Relaxed structures from a DFT study of the aqueous equilibrium [Ba(H2O)9]²⁺ + C2H4NO2⁻ ⇌ [Ba(C2H4NO2)(H2O)8]⁺ + H2O; ligand, in any protonation state: glycinate

They can include metastable forms and fragments. Learned potentials proposed many of the starting structures.

A dissolved species (1 Ba, 2 C, 20 H, 1 N and 10 O atoms, charge +1, singlet), relaxed in B3LYP-D4 in a continuum of water:
34
pbc="F F F"
Ba 0.175 -0.57 0.887
N -0.906 0.532 -3.392
C -0.848 1.908 -2.893
C -1.029 1.998 -1.38
O -1.472 0.988 -0.759
O -0.723 3.088 -0.822
H -1.838 0.14 -3.245
H -0.746 0.526 -4.401
H -1.61 2.57 -3.347
H 0.134 2.34 -3.141
O 2.105 -2.591 0.62
O -0.506 -2.766 2.509
O -1.902 0.354 2.662
O -0.129 2.242 1.693
O 1.749 -0.065 3.171
O 0.89 -0.843 -1.909
O -2.14 -1.622 -0.538
O 2.297 0.932 -0.391
H 2.437 -3.148 1.341
H 2.828 -2.558 -0.025
H -0.358 -3.684 2.23
H -1.356 -2.784 2.975
H -1.489 1.24 2.617
H -1.938 0.133 3.605
H -0.367 2.681 0.834
H 0.559 2.792 2.096
H 1.89 -0.741 3.852
H 1.626 0.761 3.665
H 0.225 -0.39 -2.533
H 1.228 -1.617 -2.382
H -1.994 -2.262 -1.251
H -2.122 -0.742 -0.972
H 2.095 0.377 -1.176
H 3.234 0.783 -0.199

A dissolved species (1 Ba, 2 C, 16 H, 1 N and 8 O atoms, charge +1, singlet), relaxed in B3LYP-D4 in a continuum of water:
28
pbc="F F F"
Ba -0.757 0.179 -0.856
N 1.306 -0.517 3.029
C 2.502 -0.798 2.231
C 2.405 -0.248 0.808
O 1.53 0.63 0.559
O 3.211 -0.711 -0.048
H 1.213 0.489 3.188
H 1.4 -0.947 3.952
H 3.429 -0.383 2.672
H 2.644 -1.887 2.166
O 1.518 -0.778 -2.193
O -0.789 -1.289 1.485
O -3.26 -1.063 -0.745
O -0.634 2.664 -2.11
O -1.705 2.102 0.945
O -1.485 -0.508 -3.477
H 2.255 -0.781 -1.53
H 1.587 -1.619 -2.67
H -1.491 -1.708 2.002
H -0.057 -1.036 2.141
H -3.938 -1.083 -1.438
H -3.734 -1.265 0.077
H -0.309 3.466 -1.672
H -0.426 2.788 -3.049
H -1.442 2.056 1.877
H -1.742 3.05 0.742
H -2.362 -0.356 -3.862
H -0.869 -0.444 -4.223

A dissolved species (1 Ba, 2 C, 22 H, 1 N and 11 O atoms, charge +1, singlet), relaxed in B3LYP-D4 in a continuum of water:
37
pbc="F F F"
Ba -0.377 -0.934 -0.103
N 1.825 4.861 0.527
C 0.793 4.064 -0.126
C 0.943 2.564 0.092
O -0.032 1.834 -0.25
O 2.025 2.106 0.564
H 2.747 4.609 0.168
H 1.687 5.847 0.303
H 0.75 4.197 -1.227
H -0.198 4.358 0.255
O -2.094 -2.425 -1.852
O 0.667 -3.235 1.425
O -2.421 -0.024 1.889
O -2.061 -2.755 1.604
O 0.538 -3.419 -1.37
O 0.354 -0.25 -2.794
O 2.349 -0.269 -0.818
O -2.547 0.999 -0.688
O 1.034 0.054 2.186
H -1.465 -3.164 -1.942
H -2.929 -2.834 -1.576
H 1.3 -3.245 2.158
H -0.214 -3.358 1.827
H -2.815 0.534 1.19
H -2.2 0.578 2.616
H -2.784 -3.302 1.263
H -2.479 -1.936 1.938
H 1.3 -3.494 -1.963
H 0.838 -3.771 -0.51
H 1.295 -0.212 -2.539
H 0.312 -0.895 -3.516
H 3.131 -0.787 -0.578
H 2.421 0.58 -0.318
H -1.837 1.676 -0.707
H -3.097 1.155 -1.47
H 1.522 0.79 1.749
H 1.718 -0.497 2.594

A dissolved species (1 Ba, 2 C, 16 H, 1 N and 8 O atoms, charge +1, singlet), relaxed in B3LYP-D4 in a continuum of water:
28
pbc="F F F"
Ba 0.581 0.649 0.31
N -2.535 -2.261 -1.365
C -1.262 -2.996 -1.301
C -0.1 -2.01 -1.172
O 0.785 -2.213 -0.292
O -0.114 -0.984 -1.914
H -2.629 -1.794 -2.269
H -3.318 -2.913 -1.294
H -1.274 -3.655 -0.423
H -1.079 -3.624 -2.193
O -0.366 1.789 2.71
O 1.962 3.069 0.649
O -2.08 -0.278 0.486
O 1.926 -0.499 2.477
O -0.847 2.482 -1.255
O 2.978 0.613 -1.129
H -2.376 -1.005 -0.149
H 2.486 3.498 -0.046
H 3.783 1.114 -0.927
H -0.454 3.223 -1.743
H -0.553 1.221 3.474
H 2.496 -1.279 2.395
H -1.087 2.437 2.705
H -2.524 -0.467 1.326
H 1.631 3.797 1.197
H 3.275 -0.127 -1.682
H -1.605 2.204 -1.792
H 2.298 0.009 3.215

A dissolved species with 12 outer waters (1 Ba, 2 C, 44 H, 1 N and 22 O atoms, charge +1, singlet), relaxed in B3LYP-D4 in a continuum of water:
70
pbc="F F F"
Ba -0.275 0.417 0.105
N -1.131 1.547 -4.234
C -0.946 2.91 -3.734
C -1.243 3.038 -2.241
O -1.803 2.072 -1.648
O -0.905 4.112 -1.67
H -2.113 1.273 -4.165
H -0.888 1.507 -5.225
H -1.575 3.658 -4.254
H 0.1 3.214 -3.894
O 2.039 -1.313 -0.27
O -0.645 -2.263 1.066
O -2.439 0.31 2.126
O -0.776 3.198 0.918
O 0.24 0.487 2.936
O 0.386 -0.054 -2.636
O -2.727 -0.414 -1.163
O 2.224 1.874 0.057
H 2.58 -1.488 0.538
H 2.644 -0.901 -0.907
H -0.339 -2.925 0.409
H -1.591 -2.447 1.261
H -2.867 1.202 2.125
H -1.706 0.384 2.769
H -0.857 3.629 0.028
H 0.03 3.595 1.323
H 0.528 -0.403 3.234
H 0.898 1.12 3.303
H -0.19 0.494 -3.264
H 0.283 -0.985 -2.933
H -2.782 -1.156 -1.81
H -2.647 0.405 -1.69
H 2.563 1.687 -0.851
H 2.879 1.479 0.677
O 1.723 4.072 1.703
H 2.005 3.448 0.998
H 1.914 3.573 2.527
O -3.461 -4.013 -0.466
H -3.438 -3.354 0.262
H -2.804 -4.679 -0.215
O -2.855 -2.624 -2.793
H -3.021 -3.202 -2.012
H -1.906 -2.747 -3.02
O 2.794 1.183 -2.547
H 3.518 0.556 -2.691
H 1.96 0.654 -2.654
O -0.122 -2.729 -3.31
H 0.25 -3.183 -2.511
H 0.27 -3.171 -4.078
O -3.345 -2.215 1.696
H -3.146 -1.264 1.888
H -3.617 -2.604 2.54
O 0.908 -2.183 3.262
H 0.657 -2.811 3.955
H 0.299 -2.344 2.493
O 2.247 2.221 3.727
H 2.554 2.314 4.641
H 2.962 1.741 3.239
O 0.765 -3.6 -0.911
H 1.292 -4.401 -0.769
H 1.368 -2.834 -0.72
O 3.901 0.875 2.046
H 3.782 -0.104 2.12
H 4.857 1.029 2.011
O 3.301 -1.773 2.104
H 2.498 -2.02 2.631
H 3.939 -2.495 2.209
O -3.266 2.907 1.942
H -2.351 3.138 1.636
H -3.384 3.375 2.782

A dissolved species with 12 outer waters (1 Ba, 2 C, 40 H, 1 N and 20 O atoms, charge +1, singlet), relaxed in B3LYP-D4 in a continuum of water:
64
pbc="F F F"
Ba -0.002 -0.644 -0.62
N -1.643 -5.066 -0.751
C -0.797 -4.88 -1.941
C -1.046 -3.484 -2.518
O -0.07 -2.669 -2.58
O -2.222 -3.199 -2.859
H -2.63 -5.068 -1.019
H -1.457 -5.978 -0.332
H 0.255 -4.98 -1.645
H -1.004 -5.622 -2.736
O -1.537 0.686 1.332
O 1.509 1.672 -0.098
O -0.881 -2.895 0.78
O 1.477 -0.731 1.934
O -0.481 1.25 -2.654
O 2.77 -1.41 -0.509
H -1.243 -3.705 0.312
H 1.238 2.369 -0.734
H 3.343 -0.675 -0.808
H -0.052 2.115 -2.477
H -2.017 0.023 1.878
H 2.229 -1.11 1.44
H -2.186 1.342 0.992
H -1.54 -2.626 1.451
H 1.229 2.009 0.79
H 2.86 -2.137 -1.172
H -1.444 1.446 -2.67
H 1.755 0.168 2.17
O -2.864 2.818 0.151
H -2.109 3.452 0.234
H -3.619 3.253 0.574
O 0.357 2.451 2.23
H 0.818 2.21 3.067
H -0.344 1.77 2.088
O 0.037 -1.611 4.124
H 0.619 -1.35 3.373
H 0.169 -0.921 4.792
O 3.498 3.716 -2.294
H 4.041 4.385 -1.849
H 3.764 2.863 -1.882
O -2.334 -1.508 2.787
H -3.114 -1.692 3.331
H -1.553 -1.55 3.396
O -2.73 -0.929 -1.374
H -3.033 -0.114 -1.826
H -2.703 -1.642 -2.051
O 3.978 1.195 -1.009
H 4.68 1.311 -0.351
H 3.13 1.386 -0.529
O -0.585 4.366 0.45
H -0.714 5.256 0.812
H -0.179 3.841 1.178
O -3.199 1.659 -2.296
H -3.847 2.104 -2.863
H -3.168 2.169 -1.449
O 0.748 3.664 -1.925
H 1.705 3.877 -2.018
H 0.391 4.143 -1.147
O 1.718 1.717 4.526
H 2.199 0.886 4.384
H 1.127 1.527 5.272
O 2.537 -3.393 -2.381
H 2.602 -4.289 -2.019
H 1.561 -3.219 -2.462
